Relaxed structures: In0.4375Ga0.5625As0.1875P0.8125/AlP on GaAs(001)

Each layer is strained to the substrate's lattice, and an alloy is one quasirandom cell.

A superlattice of the two layers (Al24As4Ga13In11P44), relaxed in r2SCAN:
96
Lattice="7.9917 0 0 0 7.9917 0 0 0 32.8616" pbc="T T T"
Ga 4.058 7.981 0.701
In 7.928 7.984 0.737
In 4.015 4.007 0.777
In 7.969 4.01 0.783
As 2.109 7.913 2.145
P 5.876 0.007 2.225
P 1.998 4.083 2.281
P 5.988 3.977 2.352
Ga 5.949 1.958 3.636
Ga 2.034 5.995 3.632
Ga 5.958 6.019 3.577
In 2.028 1.998 3.688
P 7.972 6.091 4.861
P 7.868 1.893 5.017
P 4.019 5.991 4.972
P 4.109 2.003 5.128
Ga 7.923 7.933 6.336
In 7.932 4.045 6.368
Ga 4.065 4.052 6.371
Ga 4.058 7.94 6.355
As 1.994 7.906 7.69
P 5.992 7.883 7.721
As 2.108 4.083 7.815
P 5.885 4.103 7.837
In 5.953 1.966 9.193
Ga 5.961 6.028 9.183
In 2.038 1.954 9.29
Ga 2.036 6.041 9.259
P 7.962 5.998 10.474
P 4.036 6.108 10.606
P 7.962 2.016 10.695
P 4.029 1.891 10.827
In 4.026 4.061 12.134
In 7.954 4.075 12.13
Ga 4.07 7.933 12.137
In 7.915 7.936 12.098
As 2.08 7.869 13.532
P 1.993 4.124 13.613
P 5.907 7.963 13.645
P 5.99 4.015 13.719
In 2.007 2.019 14.987
Ga 5.973 1.982 14.983
Ga 2.01 5.974 15.044
Ga 5.975 6.002 15.019
P 7.981 6.003 16.341
P 4.091 1.999 16.423
P 7.887 1.986 16.39
P 4 5.988 16.374
Al 4.02 4.004 17.697
Al 7.962 4.004 17.665
Al 4.011 7.979 17.692
Al 7.971 7.98 17.681
P 1.993 0.001 18.978
P 1.988 3.991 18.968
P 6 4.01 19.023
P 5.994 7.974 19.02
Al 1.994 1.998 20.298
Al 5.995 1.995 20.313
Al 1.994 5.99 20.295
Al 5.996 5.993 20.34
P 0.003 1.996 21.624
P 3.991 1.997 21.62
P 0.01 5.993 21.632
P 3.984 5.992 21.628
Al 0.004 0 22.941
Al 3.992 0 22.942
Al 0.004 3.993 22.94
Al 3.992 3.993 22.939
P 1.996 0 24.259
P 1.997 3.994 24.255
P 5.995 3.995 24.25
P 5.996 7.99 24.254
Al 1.996 1.999 25.569
Al 5.998 2 25.569
Al 1.996 5.991 25.57
Al 5.998 5.99 25.57
P 0.004 2.005 26.889
P 3.995 1.998 26.874
P 0.003 5.986 26.893
P 3.996 5.992 26.878
Al 0.005 0.002 28.195
Al 3.996 0.002 28.186
Al 0.008 3.993 28.224
Al 3.993 3.993 28.189
P 2.004 0.001 29.508
P 5.993 0.007 29.493
P 2.022 3.994 29.541
P 5.976 3.989 29.51
Al 2.019 1.981 30.846
Al 5.981 1.992 30.826
Al 2.019 6.01 30.841
Al 5.983 6 30.798
P 7.987 2.013 32.093
P 7.974 5.983 32.069
P 4.01 1.919 32.175
P 4.026 6.073 32.15
